Relaxed structures: Na3PoF

In Na3PoF, a fraction x of the Na atoms was replaced by Ag. Every composition used one cell of 10 atoms with 6 of these sites, and the atoms and the lattice relaxed.

Na2AgPoF (P4/mmm), relaxed in r2SCAN (our DFT code):
{"group": "P4/mmm", "cell": {"a": 4.493, "c": 5.185}, "sites": [["Ag", "1c", 0.5, 0.5, 0], ["F", "1d", 0.5, 0.5, 0.5], ["Na", "2e", 0, 0.5, 0.5], ["Po", "1a", 0, 0, 0]]}

Na2AgPoF (P4/mmm), relaxed in PBEsol (VASP):
{"group": "P4/mmm", "cell": {"a": 4.424, "c": 5.241}, "sites": [["Ag", "1c", 0.5, 0.5, 0], ["F", "1d", 0.5, 0.5, 0.5], ["Na", "2e", 0, 0.5, 0.5], ["Po", "1a", 0, 0, 0]]}

Na2AgPoF (P4/mmm), relaxed in LDA (CP2K):
{"group": "P4/mmm", "cell": {"a": 4.353, "c": 5.13}, "sites": [["Ag", "1c", 0.5, 0.5, 0], ["F", "1d", 0.5, 0.5, 0.5], ["Na", "2e", 0, 0.5, 0.5], ["Po", "1a", 0, 0, 0]]}

NaAg2PoF (P4/mmm), relaxed in r2SCAN (our DFT code):
{"group": "P4/mmm", "cell": {"a": 4.874, "c": 4.336}, "sites": [["Ag", "2e", 0, 0.5, 0.5], ["F", "1d", 0.5, 0.5, 0.5], ["Na", "1c", 0.5, 0.5, 0], ["Po", "1a", 0, 0, 0]]}

NaAg2PoF (P4/mmm), relaxed in PBEsol (VASP):
{"group": "P4/mmm", "cell": {"a": 4.829, "c": 4.259}, "sites": [["Ag", "2e", 0, 0.5, 0.5], ["F", "1d", 0.5, 0.5, 0.5], ["Na", "1c", 0.5, 0.5, 0], ["Po", "1a", 0, 0, 0]]}

NaAg2PoF (P4/mmm), relaxed in LDA (CP2K):
{"group": "P4/mmm", "cell": {"a": 4.773, "c": 4.185}, "sites": [["Ag", "2e", 0, 0.5, 0.5], ["F", "1d", 0.5, 0.5, 0.5], ["Na", "1c", 0.5, 0.5, 0], ["Po", "1a", 0, 0, 0]]}

NaAg5Po2F2 (I4/mmm), relaxed in PBEsol (VASP):
{"group": "I4/mmm", "cell": {"a": 6.638, "c": 8.924}, "sites": [["Ag", "2a", 0, 0, 0], ["Ag", "8f", 0.25, 0.25, 0.25], ["F", "4e", 0, 0, 0.2685], ["Na", "2b", 0, 0, 0.5], ["Po", "4c", 0, 0.5, 0]]}

NaAg5Po2F2 (I4/mmm), relaxed in LDA (CP2K):
{"group": "I4/mmm", "cell": {"a": 6.565, "c": 8.81}, "sites": [["Ag", "2a", 0, 0, 0], ["Ag", "8f", 0.25, 0.25, 0.25], ["F", "4e", 0, 0, 0.2698], ["Na", "2b", 0, 0, 0.5], ["Po", "4c", 0, 0.5, 0]]}

Ag3PoF (Pm-3m), relaxed in r2SCAN (our DFT code) (doubtful):
{"group": "Pm-3m", "cell": {"a": 4.69}, "sites": [["Ag", "3c", 0, 0.5, 0.5], ["F", "1b", 0.5, 0.5, 0.5], ["Po", "1a", 0, 0, 0]]}

Ag3PoF (Pm-3m), relaxed in PBEsol (VASP):
{"group": "Pm-3m", "cell": {"a": 4.615}, "sites": [["Ag", "3c", 0, 0.5, 0.5], ["F", "1b", 0.5, 0.5, 0.5], ["Po", "1a", 0, 0, 0]]}

Ag3PoF (Pm-3m), relaxed in LDA (CP2K):
{"group": "Pm-3m", "cell": {"a": 4.573}, "sites": [["Ag", "3c", 0, 0.5, 0.5], ["F", "1b", 0.5, 0.5, 0.5], ["Po", "1a", 0, 0, 0]]}
